Relaxed structures: R3m ZrCl2(0001) on Pm-3m CsPbBr3(110)

10 cells of ZrCl2(0001) on 2 of CsPbBr3(110), with [10-10] along [001]; the film is strained by +0.2% and −1.8% in the plane and +0.7% along its normal. The learned potential PET-MAD placed the film on the substrate, for up to three pairs of terminations. DFT then relaxed up to 6 Å on each side of the interface, with the rest of the substrate held and the rest of the film rigid, and the same atoms of each slab alone.

The interface (30 Br, 80 Cl, 10 Cs, 10 Pb and 40 Zr atoms), relaxed in r2SCAN+rVV10:
170
Lattice="5.8804 0 0 0 16.6324 0 0 0 60.48" pbc="T T F"
Br 2.937 7.054 7.719
Br 2.937 15.37 7.719
Pb 2.934 4.54 8.933
Pb 2.934 12.857 8.933
Br 5.876 4.296 9.33
Br 5.876 12.612 9.33
Cs 5.878 8.3 9.503
Cs 5.878 16.616 9.503
Br 2.932 1.883 10.926
Br 2.932 10.199 10.926
Br 2.944 5.786 11.475
Br 2.944 14.102 11.475
Br 0 0 13.203
Pb 2.94 0 13.203
Cs 0 4.158 13.203
Br 0 8.316 13.203
Pb 2.94 8.316 13.203
Cs 0 12.474 13.203
Br 2.94 2.079 15.282
Br 2.94 6.237 15.282
Br 2.94 10.395 15.282
Br 2.94 14.553 15.282
Cs 0 0 17.361
Br 0 4.158 17.361
Pb 2.94 4.158 17.361
Cs 0 8.316 17.361
Br 0 12.474 17.361
Pb 2.94 12.474 17.361
Br 2.94 2.079 19.44
Br 2.94 6.237 19.44
Br 2.94 10.395 19.44
Br 2.94 14.553 19.44
Br 0 0 21.519
Pb 2.94 0 21.519
Cs 0 4.158 21.519
Br 0 8.316 21.519
Pb 2.94 8.316 21.519
Cs 0 12.474 21.519
Br 2.948 5.751 23.21
Br 2.918 14.068 23.211
Br 2.979 1.923 23.78
Br 2.912 10.242 23.774
Cs 0.079 0.143 25.218
Cs 5.82 8.485 25.235
Br 5.871 4.298 25.492
Br 0.01 12.574 25.511
Pb 2.912 4.552 25.768
Pb 2.973 12.867 25.768
Br 2.845 7.137 26.826
Br 3.05 15.453 26.808
Cl 4.392 0.461 29.848
Cl 1.454 2.122 29.831
Cl 4.394 3.791 29.829
Cl 1.46 5.453 29.846
Cl 1.463 8.777 29.844
Cl 4.395 10.44 29.827
Cl 1.452 12.111 29.829
Cl 4.396 13.772 29.847
Cl 4.421 7.115 29.872
Cl 1.437 15.431 29.873
Zr 0.463 0.468 31.58
Zr 3.403 2.128 31.57
Zr 0.469 3.788 31.568
Zr 3.412 5.451 31.574
Zr 0.482 7.116 31.581
Zr 3.413 8.78 31.572
Zr 0.469 10.444 31.566
Zr 3.405 12.105 31.568
Zr 0.461 13.763 31.58
Zr 3.399 15.431 31.576
Cl 4.388 0.463 33.304
Cl 1.454 2.129 33.304
Cl 4.396 3.785 33.299
Cl 1.46 5.445 33.304
Cl 4.403 7.115 33.3
Cl 1.461 8.786 33.302
Cl 4.399 10.444 33.298
Cl 1.455 12.1 33.302
Cl 4.387 13.766 33.304
Cl 1.449 15.43 33.306
Cl 2.46 0.456 36.321
Cl 5.401 2.119 36.321
Cl 2.46 3.782 36.321
Cl 5.401 5.445 36.321
Cl 2.46 7.109 36.321
Cl 5.401 8.772 36.321
Cl 2.46 10.435 36.321
Cl 5.401 12.098 36.321
Cl 2.46 13.762 36.321
Cl 5.401 15.425 36.321
Zr 4.411 0.455 38.047
Zr 1.47 2.118 38.047
Zr 4.411 3.781 38.047
Zr 1.47 5.444 38.047
Zr 4.411 7.107 38.047
Zr 1.47 8.771 38.047
Zr 4.411 10.434 38.047
Zr 1.47 12.097 38.047
Zr 4.411 13.761 38.047
Zr 1.47 15.424 38.047
Cl 2.458 0.457 39.774
Cl 5.398 2.12 39.774
Cl 2.458 3.783 39.774
Cl 5.398 5.447 39.774
Cl 2.458 7.11 39.774
Cl 5.398 8.773 39.774
Cl 2.458 10.437 39.774
Cl 5.398 12.1 39.774
Cl 2.458 13.763 39.774
Cl 5.398 15.426 39.774
Cl 0.5 0.456 42.838
Cl 3.44 2.119 42.838
Cl 0.5 3.782 42.838
Cl 3.44 5.445 42.838
Cl 0.5 7.109 42.838
Cl 3.44 8.772 42.838
Cl 0.5 10.435 42.838
Cl 3.44 12.098 42.838
Cl 0.5 13.762 42.838
Cl 3.44 15.425 42.838
Zr 2.45 0.455 44.564
Zr 5.391 2.118 44.564
Zr 2.45 3.781 44.564
Zr 5.391 5.444 44.564
Zr 2.45 7.107 44.564
Zr 5.391 8.771 44.564
Zr 2.45 10.434 44.564
Zr 5.391 12.097 44.564
Zr 2.45 13.761 44.564
Zr 5.391 15.424 44.564
Cl 0.498 0.457 46.29
Cl 3.438 2.12 46.29
Cl 0.498 3.783 46.29
Cl 3.438 5.447 46.29
Cl 0.498 7.11 46.29
Cl 3.438 8.773 46.29
Cl 0.498 10.437 46.29
Cl 3.438 12.1 46.29
Cl 0.498 13.763 46.29
Cl 3.438 15.426 46.29
Cl 4.435 0.457 49.307
Cl 1.495 2.12 49.307
Cl 4.435 3.783 49.307
Cl 1.495 5.446 49.307
Cl 4.435 7.11 49.307
Cl 1.495 8.773 49.307
Cl 4.435 10.436 49.307
Cl 1.495 12.099 49.307
Cl 4.435 13.762 49.307
Cl 1.495 15.426 49.307
Zr 0.506 0.455 51.032
Zr 3.446 2.119 51.032
Zr 0.506 3.782 51.032
Zr 3.446 5.445 51.032
Zr 0.506 7.108 51.032
Zr 3.446 8.771 51.032
Zr 0.506 10.435 51.032
Zr 3.446 12.098 51.032
Zr 0.506 13.761 51.032
Zr 3.446 15.424 51.032
Cl 4.435 0.456 52.761
Cl 1.495 2.119 52.761
Cl 4.435 3.783 52.761
Cl 1.495 5.446 52.761
Cl 4.435 7.109 52.761
Cl 1.495 8.772 52.761
Cl 4.435 10.436 52.761
Cl 1.495 12.099 52.761
Cl 4.435 13.762 52.761
Cl 1.495 15.425 52.761

The strained slab of R3m ZrCl2(0001) alone (80 Cl and 40 Zr atoms), relaxed in r2SCAN+rVV10:
120
Lattice="5.8804 0 0 0 16.6324 0 0 0 36" pbc="T T F"
Cl 4.406 0.46 6.545
Cl 1.465 2.123 6.545
Cl 4.406 3.786 6.544
Cl 1.466 5.449 6.545
Cl 4.405 7.113 6.544
Cl 1.465 8.776 6.545
Cl 4.405 10.44 6.545
Cl 1.465 12.102 6.545
Cl 4.406 13.766 6.545
Cl 1.466 15.429 6.546
Zr 0.477 0.46 8.276
Zr 3.418 2.123 8.276
Zr 0.475 3.786 8.276
Zr 3.418 5.45 8.275
Zr 0.476 7.113 8.276
Zr 3.416 8.776 8.276
Zr 0.476 10.439 8.275
Zr 3.417 12.103 8.276
Zr 0.476 13.765 8.276
Zr 3.417 15.429 8.276
Cl 4.404 0.459 10.004
Cl 1.464 2.122 10.004
Cl 4.403 3.785 10.005
Cl 1.463 5.448 10.004
Cl 4.403 7.112 10.004
Cl 1.463 8.775 10.004
Cl 4.404 10.438 10.004
Cl 1.464 12.101 10.004
Cl 4.404 13.765 10.005
Cl 1.463 15.428 10.004
Cl 2.46 0.456 13.017
Cl 5.401 2.119 13.017
Cl 2.46 3.782 13.017
Cl 5.401 5.445 13.017
Cl 2.46 7.109 13.017
Cl 5.401 8.772 13.017
Cl 2.46 10.435 13.017
Cl 5.401 12.098 13.017
Cl 2.46 13.762 13.017
Cl 5.401 15.425 13.017
Zr 4.411 0.455 14.743
Zr 1.47 2.118 14.743
Zr 4.411 3.781 14.743
Zr 1.47 5.444 14.743
Zr 4.411 7.107 14.743
Zr 1.47 8.771 14.743
Zr 4.411 10.434 14.743
Zr 1.47 12.097 14.743
Zr 4.411 13.761 14.743
Zr 1.47 15.424 14.743
Cl 2.458 0.457 16.469
Cl 5.398 2.12 16.469
Cl 2.458 3.783 16.469
Cl 5.398 5.447 16.469
Cl 2.458 7.11 16.469
Cl 5.398 8.773 16.469
Cl 2.458 10.437 16.469
Cl 5.398 12.1 16.469
Cl 2.458 13.763 16.469
Cl 5.398 15.426 16.469
Cl 0.5 0.456 19.533
Cl 3.44 2.119 19.533
Cl 0.5 3.782 19.533
Cl 3.44 5.445 19.533
Cl 0.5 7.109 19.533
Cl 3.44 8.772 19.533
Cl 0.5 10.435 19.533
Cl 3.44 12.098 19.533
Cl 0.5 13.762 19.533
Cl 3.44 15.425 19.533
Zr 2.45 0.455 21.259
Zr 5.391 2.118 21.259
Zr 2.45 3.781 21.259
Zr 5.391 5.444 21.259
Zr 2.45 7.107 21.259
Zr 5.391 8.771 21.259
Zr 2.45 10.434 21.259
Zr 5.391 12.097 21.259
Zr 2.45 13.761 21.259
Zr 5.391 15.424 21.259
Cl 0.498 0.457 22.986
Cl 3.438 2.12 22.986
Cl 0.498 3.783 22.986
Cl 3.438 5.447 22.986
Cl 0.498 7.11 22.986
Cl 3.438 8.773 22.986
Cl 0.498 10.437 22.986
Cl 3.438 12.1 22.986
Cl 0.498 13.763 22.986
Cl 3.438 15.426 22.986
Cl 4.435 0.457 26.003
Cl 1.495 2.12 26.003
Cl 4.435 3.783 26.003
Cl 1.495 5.446 26.003
Cl 4.435 7.11 26.003
Cl 1.495 8.773 26.003
Cl 4.435 10.436 26.003
Cl 1.495 12.099 26.003
Cl 4.435 13.762 26.003
Cl 1.495 15.426 26.003
Zr 0.506 0.455 27.727
Zr 3.446 2.119 27.727
Zr 0.506 3.782 27.727
Zr 3.446 5.445 27.727
Zr 0.506 7.108 27.727
Zr 3.446 8.771 27.727
Zr 0.506 10.435 27.727
Zr 3.446 12.098 27.727
Zr 0.506 13.761 27.727
Zr 3.446 15.424 27.727
Cl 4.435 0.456 29.456
Cl 1.495 2.119 29.456
Cl 4.435 3.783 29.456
Cl 1.495 5.446 29.456
Cl 4.435 7.109 29.456
Cl 1.495 8.772 29.456
Cl 4.435 10.436 29.456
Cl 1.495 12.099 29.456
Cl 4.435 13.762 29.456
Cl 1.495 15.425 29.456
